Relaxed structures: Fm-3m CaF2(110) on Pnma CaSnO3(010)

3 cells of CaF2(110) on 2 of CaSnO3(010), with [001] along [001]; the film is strained by +1.5% and −1.3% in the plane and +0.1% along its normal. The learned potential PET-MAD placed the film on the substrate, for up to three pairs of terminations. DFT then relaxed up to 6 Å on each side of the interface, with the rest of the substrate held and the rest of the film rigid, and the same atoms of each slab alone.

The interface (50 Ca, 60 F, 60 O and 20 Sn atoms), relaxed in r2SCAN+rVV10:
190
Lattice="5.5101 0 0 0 11.3655 0 0 0 51.2" pbc="T T F"
O 3.226 2.615 6.744
O 5.038 5.455 6.746
O 3.226 8.298 6.744
O 5.038 11.138 6.746
Ca 2.883 0.353 6.934
Ca 5.385 3.196 6.934
Ca 2.883 6.036 6.934
Ca 5.385 8.879 6.934
O 1.038 1.751 8.31
O 1.718 4.591 8.311
O 1.038 7.433 8.31
O 1.718 10.274 8.311
Sn 0.018 0.011 8.702
Sn 2.738 2.852 8.701
Sn 0.018 5.694 8.702
Sn 2.738 8.534 8.701
O 3.804 1.102 9.123
O 4.463 3.944 9.123
O 3.804 6.785 9.123
O 4.463 9.626 9.123
O 0.571 0.222 10.677
Ca 5.439 2.531 10.69
O 2.184 3.063 10.677
Ca 2.826 5.372 10.69
O 0.571 5.904 10.677
Ca 5.439 8.214 10.69
O 2.184 8.746 10.677
Ca 2.826 11.055 10.69
O 3.842 1.141 12.219
O 4.423 3.982 12.219
O 3.842 6.824 12.219
O 4.423 9.665 12.219
Sn 0 0 12.645
Sn 2.755 2.841 12.645
Sn 0 5.683 12.645
Sn 2.755 8.524 12.645
O 1.087 1.7 13.07
O 1.668 4.542 13.07
O 1.087 7.383 13.07
O 1.668 10.224 13.07
Ca 2.678 0.306 14.616
O 3.325 2.624 14.616
Ca 0.077 3.147 14.616
O 4.94 5.465 14.616
Ca 2.678 5.989 14.616
O 3.325 8.307 14.616
Ca 0.077 8.83 14.616
O 4.94 11.148 14.616
O 1.087 1.7 16.162
O 1.668 4.542 16.162
O 1.087 7.383 16.162
O 1.668 10.224 16.162
Sn 0 0 16.587
Sn 2.755 2.841 16.587
Sn 0 5.683 16.587
Sn 2.755 8.524 16.587
O 3.842 1.141 17.013
O 4.423 3.982 17.013
O 3.842 6.824 17.013
O 4.423 9.665 17.013
O 0.57 0.218 18.559
Ca 5.433 2.535 18.559
O 2.185 3.059 18.559
Ca 2.832 5.377 18.559
O 0.57 5.9 18.559
Ca 5.433 8.218 18.559
O 2.185 8.742 18.559
Ca 2.832 11.059 18.559
O 3.866 1.145 20.048
O 4.424 3.99 20.083
O 3.844 6.829 20.122
O 4.41 9.672 20.098
Sn 2.761 2.821 20.488
Sn 0.005 5.678 20.532
Sn 2.755 8.528 20.54
Sn 5.506 11.36 20.53
O 1.1 1.685 20.949
O 1.674 4.527 20.96
O 1.093 7.377 20.986
O 1.654 10.213 20.981
O 3.394 2.556 22.393
Ca 0.109 3.132 22.471
O 4.926 5.45 22.501
Ca 2.675 6.026 22.517
O 3.322 8.363 22.534
O 4.942 11.164 22.512
Ca 2.66 0.207 22.576
Ca 0.095 8.81 22.594
O 1.601 4.449 23.944
O 1.191 1.643 24.009
O 1.196 7.271 24.05
O 1.528 10.128 24.119
Sn 2.812 2.895 24.254
Sn 5.472 0.076 24.479
Sn 0 5.663 24.464
Sn 2.772 8.529 24.524
O 3.837 1.259 24.896
O 4.459 3.9 24.873
O 3.862 6.797 24.888
O 4.332 9.787 24.953
F 0.439 5.502 26.493
F 0.246 0.392 26.596
F 2.499 8.455 26.668
Ca 4.353 2.502 26.894
Ca 3.959 6.445 27.162
Ca 4.076 10.188 27.208
F 3.076 4.346 27.328
F 3.072 0.794 27.489
F 5.152 8.284 27.471
F 0.138 2.646 28.683
Ca 1.491 0.735 29.048
Ca 1.501 4.517 29.013
F 2.664 6.527 29.004
Ca 1.235 8.298 28.996
F 2.703 10.052 29.049
F 5.491 10.35 29.049
F 5.436 6.231 29.059
F 2.751 2.632 29.249
F 0.05 0.803 30.928
F 0.068 4.429 30.932
F 5.507 8.303 30.923
F 2.792 0.669 30.978
Ca 4.151 2.626 30.975
F 2.794 4.579 30.965
Ca 4.143 6.409 30.956
F 2.747 8.285 30.985
Ca 4.133 10.186 30.955
Ca 1.394 0.723 32.874
F 0.009 2.616 32.873
F 2.778 2.617 32.873
Ca 1.394 4.511 32.874
F 0.009 6.405 32.873
F 2.778 6.405 32.873
Ca 1.394 8.3 32.874
F 0.009 10.193 32.873
F 2.778 10.194 32.873
F 0.023 0.722 34.795
F 2.764 0.722 34.795
Ca 4.149 2.617 34.795
F 0.023 4.511 34.795
F 2.764 4.51 34.795
Ca 4.149 6.406 34.795
F 0.023 8.299 34.795
F 2.764 8.299 34.795
Ca 4.149 10.194 34.795
Ca 1.394 0.723 36.717
F 0.009 2.616 36.717
F 2.778 2.617 36.716
Ca 1.394 4.511 36.717
F 0.009 6.405 36.717
F 2.778 6.405 36.716
Ca 1.394 8.3 36.717
F 0.009 10.193 36.717
F 2.778 10.194 36.716
F 0.023 0.722 38.638
F 2.764 0.722 38.638
Ca 4.149 2.617 38.638
F 0.023 4.511 38.638
F 2.764 4.51 38.638
Ca 4.149 6.406 38.638
F 0.023 8.299 38.638
F 2.764 8.299 38.638
Ca 4.149 10.194 38.638
Ca 1.394 0.722 40.534
Ca 1.394 4.511 40.534
Ca 1.394 8.299 40.534
F 0.01 2.615 40.57
F 2.78 2.615 40.57
F 0.01 6.404 40.57
F 2.78 6.404 40.57
F 0.01 10.192 40.57
F 2.78 10.192 40.57
F 0.011 0.72 42.456
F 2.772 0.72 42.455
F 0.011 4.508 42.456
F 2.772 4.509 42.455
F 0.011 8.297 42.456
F 2.772 8.297 42.455
Ca 4.148 2.614 42.566
Ca 4.148 6.403 42.566
Ca 4.148 10.191 42.566
Ca 1.393 0.719 44.227
Ca 1.393 4.508 44.227
Ca 1.393 8.296 44.227
F 0.09 2.613 44.423
F 2.697 2.614 44.418
F 0.09 6.401 44.423
F 2.697 6.403 44.418
F 0.09 10.19 44.423
F 2.697 10.191 44.418

The strained slab of Fm-3m CaF2(110) alone (30 Ca and 60 F atoms), relaxed in r2SCAN+rVV10:
90
Lattice="5.5101 0 0 0 11.3655 0 0 0 30.72" pbc="T T F"
F 2.844 0.719 6.714
F 5.461 0.719 6.714
F 2.845 4.507 6.713
F 5.461 4.508 6.714
F 2.844 8.296 6.714
F 5.461 8.296 6.714
Ca 4.152 2.613 6.888
Ca 4.153 6.402 6.888
Ca 4.152 10.19 6.889
Ca 1.397 0.719 8.561
Ca 1.398 4.508 8.56
Ca 1.398 8.296 8.561
F 0.022 2.614 8.666
F 2.772 2.614 8.666
F 0.022 6.402 8.666
F 2.773 6.402 8.666
F 0.022 10.19 8.666
F 2.773 10.191 8.666
F 0.027 0.72 10.553
F 2.768 0.72 10.553
Ca 4.152 2.614 10.588
F 0.026 4.508 10.553
F 2.768 4.508 10.553
Ca 4.152 6.403 10.588
F 0.026 8.297 10.553
F 2.768 8.297 10.553
Ca 4.152 10.191 10.588
Ca 1.397 0.721 12.479
F 0.012 2.614 12.479
F 2.781 2.615 12.478
Ca 1.397 4.51 12.479
F 0.012 6.403 12.479
F 2.781 6.403 12.478
Ca 1.397 8.298 12.479
F 0.012 10.191 12.479
F 2.781 10.192 12.478
F 0.026 0.721 14.4
F 2.767 0.72 14.4
Ca 4.152 2.615 14.4
F 0.026 4.509 14.4
F 2.767 4.509 14.4
Ca 4.152 6.404 14.4
F 0.026 8.298 14.4
F 2.767 8.297 14.4
Ca 4.152 10.192 14.4
Ca 1.397 0.721 16.322
F 0.012 2.614 16.322
F 2.781 2.615 16.321
Ca 1.397 4.51 16.322
F 0.012 6.403 16.322
F 2.781 6.403 16.321
Ca 1.397 8.298 16.322
F 0.012 10.191 16.322
F 2.781 10.192 16.321
F 0.026 0.721 18.243
F 2.767 0.72 18.243
Ca 4.152 2.615 18.243
F 0.026 4.509 18.243
F 2.767 4.509 18.243
Ca 4.152 6.404 18.243
F 0.026 8.298 18.243
F 2.767 8.297 18.243
Ca 4.152 10.192 18.243
Ca 1.398 0.721 20.139
Ca 1.398 4.509 20.139
Ca 1.398 8.298 20.139
F 0.013 2.614 20.175
F 2.784 2.614 20.175
F 0.013 6.402 20.175
F 2.784 6.402 20.175
F 0.013 10.191 20.175
F 2.784 10.191 20.175
F 0.015 0.718 22.061
F 2.775 0.718 22.06
F 0.015 4.506 22.061
F 2.775 4.507 22.06
F 0.015 8.295 22.061
F 2.775 8.295 22.06
Ca 4.151 2.613 22.171
Ca 4.151 6.401 22.171
Ca 4.151 10.19 22.171
Ca 1.396 0.718 23.832
Ca 1.396 4.506 23.832
Ca 1.396 8.294 23.832
F 0.094 2.611 24.028
F 2.701 2.612 24.023
F 0.094 6.399 24.028
F 2.701 6.401 24.023
F 0.094 10.188 24.028
F 2.701 10.19 24.023

The interface (50 Ca, 60 F, 60 O and 20 Sn atoms), relaxed in r2SCAN+rVV10:
190
Lattice="5.5101 0 0 0 11.3655 0 0 0 51.2" pbc="T T F"
O 3.768 1.106 6.746
O 4.495 3.949 6.745
O 3.768 6.789 6.746
O 4.495 9.632 6.745
Sn 5.419 0.029 7.157
Sn 2.847 2.872 7.157
Sn 5.419 5.712 7.157
Sn 2.847 8.554 7.157
O 1.173 1.613 7.495
O 1.582 4.454 7.496
O 1.173 7.296 7.495
O 1.582 10.136 7.496
Ca 2.654 0.288 9.028
Ca 0.101 3.129 9.028
Ca 2.654 5.971 9.028
Ca 0.101 8.812 9.028
O 3.332 2.624 9.111
O 4.933 5.465 9.111
O 3.332 8.307 9.111
O 4.933 11.148 9.111
O 1.091 1.69 10.614
O 1.663 4.531 10.616
O 1.091 7.373 10.614
O 1.663 10.214 10.616
Sn 2.755 2.835 11.069
Sn 0 5.676 11.07
Sn 2.755 8.518 11.069
Sn 0 11.359 11.07
O 3.842 1.141 11.493
O 4.423 3.982 11.493
O 3.842 6.824 11.493
O 4.423 9.665 11.493
O 0.57 0.218 13.039
Ca 5.433 2.535 13.039
O 2.185 3.059 13.039
Ca 2.832 5.377 13.039
O 0.57 5.9 13.039
Ca 5.433 8.218 13.039
O 2.185 8.742 13.039
Ca 2.832 11.059 13.039
O 3.842 1.141 14.585
O 4.423 3.982 14.585
O 3.842 6.824 14.585
O 4.423 9.665 14.585
Sn 0 0 15.01
Sn 2.755 2.841 15.01
Sn 0 5.683 15.01
Sn 2.755 8.524 15.01
O 1.087 1.7 15.435
O 1.668 4.542 15.435
O 1.087 7.383 15.435
O 1.668 10.224 15.435
Ca 2.678 0.306 16.981
O 3.325 2.624 16.981
Ca 0.077 3.147 16.981
O 4.94 5.465 16.981
Ca 2.678 5.989 16.981
O 3.325 8.307 16.981
Ca 0.077 8.83 16.981
O 4.94 11.148 16.981
O 1.087 1.7 18.527
O 1.668 4.542 18.527
O 1.087 7.383 18.527
O 1.668 10.224 18.527
Sn 0 0 18.953
Sn 2.755 2.841 18.953
Sn 0 5.683 18.953
Sn 2.755 8.524 18.953
O 3.842 1.141 19.378
O 4.423 3.982 19.378
O 3.842 6.824 19.378
O 4.423 9.665 19.378
Ca 5.445 2.517 20.876
O 2.174 3.024 20.896
Ca 2.811 5.376 20.869
O 0.579 5.932 20.897
Ca 5.449 8.23 20.909
Ca 2.827 11.055 20.925
O 0.551 0.199 20.955
O 2.2 8.779 20.951
O 4.447 3.965 22.359
O 3.813 6.805 22.372
O 3.817 1.13 22.513
O 4.453 9.637 22.495
Sn 2.785 2.886 22.847
Sn 5.485 5.708 22.859
Sn 2.781 8.506 22.962
Sn 5.487 11.36 22.952
O 1.641 4.531 23.17
O 1.117 1.679 23.333
O 1.087 7.392 23.303
O 1.673 10.225 23.461
Ca 0.057 3.194 24.644
Ca 2.781 5.85 24.601
Ca 2.679 0.571 24.743
Ca 0.015 8.879 24.69
O 3.259 2.878 24.834
O 5.004 5.401 24.779
O 3.398 8.063 24.871
O 4.844 11.144 24.901
F 0.017 2.066 26.765
F 2.446 5.489 26.835
F 2.748 1.29 27.018
F 0.091 9.062 26.956
Ca 3.797 3.525 27.106
Ca 3.971 7.366 27.167
Ca 4.378 11.075 27.167
F 2.917 9.387 27.324
F 5.007 5.382 27.515
Ca 1.365 1.643 29.007
F 2.577 3.557 28.951
Ca 1.174 5.428 28.97
F 2.648 7.249 29.011
Ca 1.426 9.224 29.02
F 0.099 11.13 28.971
F 5.351 3.379 29.071
F 5.426 7.44 29.055
F 2.82 11.18 29.145
F 2.673 5.41 30.935
F 5.442 5.428 30.934
Ca 4.079 7.316 30.946
F 5.487 1.598 30.965
F 2.703 1.692 30.954
Ca 4.075 3.536 30.956
F 2.728 9.193 30.953
F 5.492 9.256 30.953
Ca 4.104 11.118 30.989
Ca 1.333 1.641 32.871
F 2.716 3.534 32.871
F 5.458 3.534 32.871
Ca 1.333 5.429 32.871
F 2.716 7.323 32.871
F 5.458 7.322 32.871
Ca 1.333 9.218 32.871
F 2.716 11.111 32.871
F 5.458 11.111 32.871
F 2.703 1.64 34.793
F 5.471 1.64 34.792
Ca 4.088 3.535 34.793
F 2.703 5.428 34.793
F 5.471 5.429 34.792
Ca 4.088 7.323 34.793
F 2.703 9.217 34.793
F 5.471 9.217 34.792
Ca 4.088 11.112 34.793
Ca 1.333 1.641 36.715
F 2.716 3.534 36.714
F 5.458 3.534 36.714
Ca 1.333 5.429 36.715
F 2.716 7.323 36.714
F 5.458 7.322 36.714
Ca 1.333 9.218 36.715
F 2.716 11.111 36.714
F 5.458 11.111 36.714
F 2.703 1.64 38.636
F 5.471 1.64 38.636
Ca 4.088 3.535 38.636
F 2.703 5.428 38.636
F 5.471 5.429 38.636
Ca 4.088 7.323 38.636
F 2.703 9.217 38.636
F 5.471 9.217 38.636
Ca 4.088 11.112 38.636
Ca 1.333 1.64 40.532
Ca 1.333 5.429 40.532
Ca 1.333 9.217 40.532
F 2.719 3.533 40.568
F 5.459 3.533 40.568
F 2.719 7.322 40.568
F 5.459 7.322 40.568
F 2.719 11.11 40.568
F 5.459 11.11 40.568
F 2.71 1.638 42.453
F 5.46 1.637 42.454
F 2.71 5.426 42.453
F 5.46 5.426 42.454
F 2.71 9.215 42.453
F 5.46 9.214 42.454
Ca 4.087 3.532 42.564
Ca 4.087 7.321 42.564
Ca 4.087 11.109 42.564
Ca 1.332 1.637 44.225
Ca 1.332 5.426 44.225
Ca 1.332 9.214 44.225
F 0.029 3.53 44.421
F 2.636 3.532 44.416
F 0.029 7.319 44.421
F 2.636 7.321 44.416
F 0.029 11.107 44.421
F 2.636 11.109 44.416
